Relaxed structures: Cd0.9375Mg0.0625S/Hg0.375Zn0.125Mg0.5S on Hg0.625Mg0.375S(001)

Each layer is strained to the substrate's lattice, and an alloy is one quasirandom cell.

Bulk Hg0.375Zn0.125Mg0.5S, strained in its (001) plane (6 Hg, 8 Mg, 16 S and 2 Zn atoms), relaxed in r2SCAN+rVV10:
32
Lattice="8.218 0 0 0 8.218 0 0 0 11.099" pbc="T T T"
Hg 4.084 8.204 0.619
Hg 0.03 4.123 0.658
Mg 4.08 4.11 0.656
Hg 0.043 8.215 0.661
S 6.09 4.203 2.043
S 2.124 4.251 2.126
S 6.164 8.166 2.125
S 2.067 8.078 2.21
Hg 2.063 2.082 3.48
Hg 6.139 2.104 3.484
Zn 2.083 6.136 3.543
Mg 6.161 6.161 3.521
S 0.077 6.057 4.793
S 4.052 6.155 4.865
S 4.103 2.07 5.017
S 8.211 2.099 4.955
Mg 4.073 8.2 6.245
Mg 0.025 4.111 6.31
Mg 4.089 4.135 6.295
Hg 0.032 8.136 6.303
S 6.162 4.12 7.611
S 2.142 0.07 7.749
S 2.06 4.061 7.678
S 6.066 8.208 7.665
Zn 2.084 2.085 8.988
Mg 6.16 2.059 8.967
Mg 2.055 6.161 8.973
Mg 6.115 6.157 8.97
S 0.08 2.056 10.235
S 8.198 6.175 10.222
S 4.052 2.124 10.307
S 4.086 6.067 10.31

A superlattice of the two layers (23 Cd, 11 Hg, 11 Mg, 48 S and 3 Zn atoms), relaxed in r2SCAN:
96
Lattice="8.218 0 0 0 8.218 0 0 0 34.3662" pbc="T T T"
Cd 0.02 8.166 0.745
Cd 0.02 4.173 0.765
Cd 4.094 4.171 0.777
Cd 4.094 8.156 0.764
S 6.17 4.135 2.229
S 6.171 8.189 2.218
S 2.053 4.125 2.27
S 2.051 8.202 2.258
Cd 6.166 2.05 3.676
Cd 2.054 2.051 3.725
Cd 6.166 6.166 3.733
Cd 2.052 6.167 3.754
S 4.128 2.053 5.192
S 8.2 2.053 5.195
S 4.117 6.164 5.211
S 8.21 6.165 5.215
Cd 4.128 0.003 6.682
Cd 8.197 0.004 6.683
Cd 4.128 4.106 6.68
Cd 8.197 4.105 6.682
S 2.053 4.11 8.134
S 2.053 8.217 8.132
S 6.163 4.171 8.195
S 6.162 8.155 8.194
Cd 2.05 2.053 9.6
Cd 6.165 2.053 9.587
Cd 2.049 6.164 9.617
Mg 6.164 6.164 9.603
S 4.171 6.165 11.014
S 8.151 6.169 11.025
S 8.213 2.046 11.072
S 4.11 2.051 11.061
Cd 4.119 4.119 12.51
Cd 8.203 4.119 12.517
Cd 4.118 8.206 12.517
Cd 8.203 8.205 12.542
S 2.063 0.005 13.996
S 6.149 0.014 14.032
S 2.055 4.101 13.973
S 6.158 4.089 14.01
Cd 2.072 6.154 15.448
Cd 2.068 2.06 15.48
Cd 6.14 2.059 15.528
Cd 6.14 6.154 15.468
S 0.004 6.176 16.886
S 0.013 2.054 16.97
S 4.085 2.119 17.029
S 4.098 6.068 16.951
Hg 0.025 4.146 18.437
Mg 4.096 4.127 18.419
Hg 0.027 8.194 18.45
Hg 4.092 8.175 18.395
S 6.083 4.217 19.814
S 2.138 4.257 19.874
S 6.156 8.149 19.911
S 2.067 8.078 19.968
Hg 2.068 2.087 21.226
Hg 6.137 2.105 21.23
Zn 2.082 6.137 21.288
Mg 6.15 6.152 21.293
S 0.074 6.058 22.535
S 4.046 6.157 22.615
S 8.214 2.106 22.695
S 4.103 2.066 22.764
Mg 0.027 4.117 24.037
Mg 4.086 4.135 24.015
Hg 0.03 8.14 24.034
Mg 4.078 8.198 23.982
S 6.16 4.122 25.316
S 2.063 4.067 25.387
S 6.064 8.207 25.397
S 2.147 0.06 25.47
Zn 2.084 2.087 26.679
Mg 6.144 2.074 26.669
Mg 6.13 6.144 26.677
Mg 2.075 6.151 26.687
S 0.071 2.062 27.908
S 8.212 6.17 27.906
S 4.047 2.14 28.002
S 4.103 6.052 28.009
Hg 0.044 0.003 29.42
Hg 0.033 4.12 29.429
Hg 4.091 8.207 29.381
Mg 4.077 4.108 29.461
S 6.098 4.19 30.819
S 2.115 4.249 30.909
S 6.169 8.163 30.879
S 2.069 8.087 30.959
Hg 2.058 2.075 32.245
Hg 6.151 2.089 32.249
Zn 2.07 6.152 32.292
Mg 6.173 6.159 32.259
S 0.067 6.159 33.541
S 4.064 6.159 33.555
S 8.215 2.066 33.739
S 4.107 2.059 33.766
